Relaxed structures from a DFT study of Ruddlesden-Popper Sr2TiO4 with 4 Ca for Sr in 4 formula units; lowest arrangement found, stress-free

They can include metastable forms, forms that only their symmetry keeps from distorting, and reference structures, such as a clean host or a free molecule. Many lattices were held, and may come from another functional. Learned potentials proposed many of the starting structures, and made any amorphous part.

A crystal, started in the Ruddlesden–Popper n = 1 structure (CaSrTiO4), loosely relaxed in PBEsol with the lattice free:
{"group": "P2_1/c", "cell": {"a": 12.143, "b": 5.448, "c": 5.44, "beta": 90.87}, "sites": [["Ca", "4e", 0.3554, 0.5171, 0.0319], ["O", "4e", 0.0051, 0.7498, 0.75], ["O", "4e", 0.1644, 0.0182, 0.5045], ["O", "4e", 0.3429, 0.5612, 0.4745], ["O", "4e", 0.4799, 0.2074, 0.2924], ["Sr", "4e", 0.1489, 0.0013, 0.0054], ["Ti", "2b", 0.5, 0, 0], ["Ti", "2c", 0, 0, 0.5]]}

A crystal, started in the Ruddlesden–Popper n = 1 structure (CaSrTiO4), loosely relaxed in PBEsol with the lattice free:
{"group": "C2/m", "cell": {"a": 7.698, "b": 7.699, "c": 12.146, "beta": 90.17}, "sites": [["Ca", "4i", 0.016, 0, 0.1442], ["Ca", "4i", 0.0239, 0.5, 0.8553], ["O", "4g", 0, 0.2101, 0], ["O", "4h", 0, 0.25, 0.5], ["O", "4i", 0.0102, 0.5, 0.3357], ["O", "4i", 0.0115, 0, 0.6647], ["O", "4i", 0.2117, 0.5, 0.0246], ["O", "4i", 0.2499, 0, 0.4939], ["O", "8j", 0.2469, 0.2934, 0.8424], ["Sr", "8j", 0.2493, 0.252, 0.3514], ["Ti", "2c", 0, 0, 0.5], ["Ti", "2d", 0, 0.5, 0.5], ["Ti", "4e", 0.25, 0.25, 0]]}

A crystal, started in the Ruddlesden–Popper n = 1 structure (4 Ca, 16 O, 4 Sr and 4 Ti atoms), loosely relaxed in PBEsol with the lattice free:
28
Lattice="3.8574 3.8522 -0.0003 3.8573 -3.8521 0.0149 -0.0237 0.0247 -12.1095" pbc="T T T"
O 1.907 -0.215 -11.879
Ca 5.751 1.789 -10.372
Sr 5.75 -1.913 -10.344
O 4.082 0.144 -10.228
O 7.435 0.142 -10.205
O 1.887 -1.773 -8.015
O 1.881 1.827 -7.947
Sr 3.845 -3.827 -7.805
Sr 3.816 0.024 -7.811
O 5.737 0.032 -6.125
Ti 1.912 -1.898 -5.986
O 3.82 -1.907 -5.981
Ti 5.771 -1.903 -5.971
O 3.826 1.966 -5.993
O 1.953 0.027 -5.835
Ca 3.973 0.028 -4.251
Sr 7.658 0.031 -4.226
O 5.685 -1.682 -4.013
O 5.684 1.756 -4.03
O 3.526 0.023 -2.017
O 0.354 0.031 -1.94
Ca 1.915 -1.734 -1.77
Ca 1.914 1.808 -1.792
O 5.782 0.256 -0.308
O 4.078 -1.891 -0.084
Ti 3.85 -0.007 -0.069
O 3.622 1.955 -0.101
Ti 7.691 -0.006 -0.045

A crystal, started in the Ruddlesden–Popper n = 1 structure (CaSrTiO4), relaxed in PBEsol with the lattice free:
{"group": "P-42_1m", "cell": {"a": 5.465, "c": 12.026}, "sites": [["Ca", "4e", 0.2299, 0.7299, 0.8989], ["O", "2c", 0, 0.5, 0.2198], ["O", "2c", 0, 0.5, 0.7426], ["O", "4d", 0, 0, 0.2384], ["O", "4e", 0.2078, 0.2922, 0.9201], ["O", "4e", 0.2278, 0.7278, 0.4042], ["Sr", "4e", 0.2471, 0.2529, 0.3923], ["Ti", "4e", 0.2491, 0.7491, 0.2389]]}

A crystal, started in the Ruddlesden–Popper n = 1 structure (CaSrTiO4), relaxed in r2SCAN+rVV10 with the lattice free:
{"group": "P-42_1m", "cell": {"a": 5.46, "c": 12.106}, "sites": [["Ca", "4e", 0.2325, 0.7325, 0.8989], ["O", "2c", 0, 0.5, 0.2221], ["O", "2c", 0, 0.5, 0.7451], ["O", "4d", 0, 0, 0.2385], ["O", "4e", 0.2126, 0.2874, 0.9198], ["O", "4e", 0.2317, 0.7317, 0.4039], ["Sr", "4e", 0.2484, 0.2516, 0.3926], ["Ti", "4e", 0.2493, 0.7493, 0.2388]]}

A crystal, started in the Ruddlesden–Popper n = 1 structure (CaSrTiO4), relaxed in LDA with the lattice free:
{"group": "P-42_1m", "cell": {"a": 5.412, "c": 11.896}, "sites": [["Ca", "4e", 0.23, 0.73, 0.8987], ["O", "2c", 0, 0.5, 0.219], ["O", "2c", 0, 0.5, 0.7424], ["O", "4d", 0, 0, 0.2381], ["O", "4e", 0.2063, 0.2937, 0.9208], ["O", "4e", 0.2276, 0.7276, 0.4044], ["Sr", "4e", 0.2472, 0.2528, 0.3922], ["Ti", "4e", 0.2491, 0.7491, 0.2385]]}
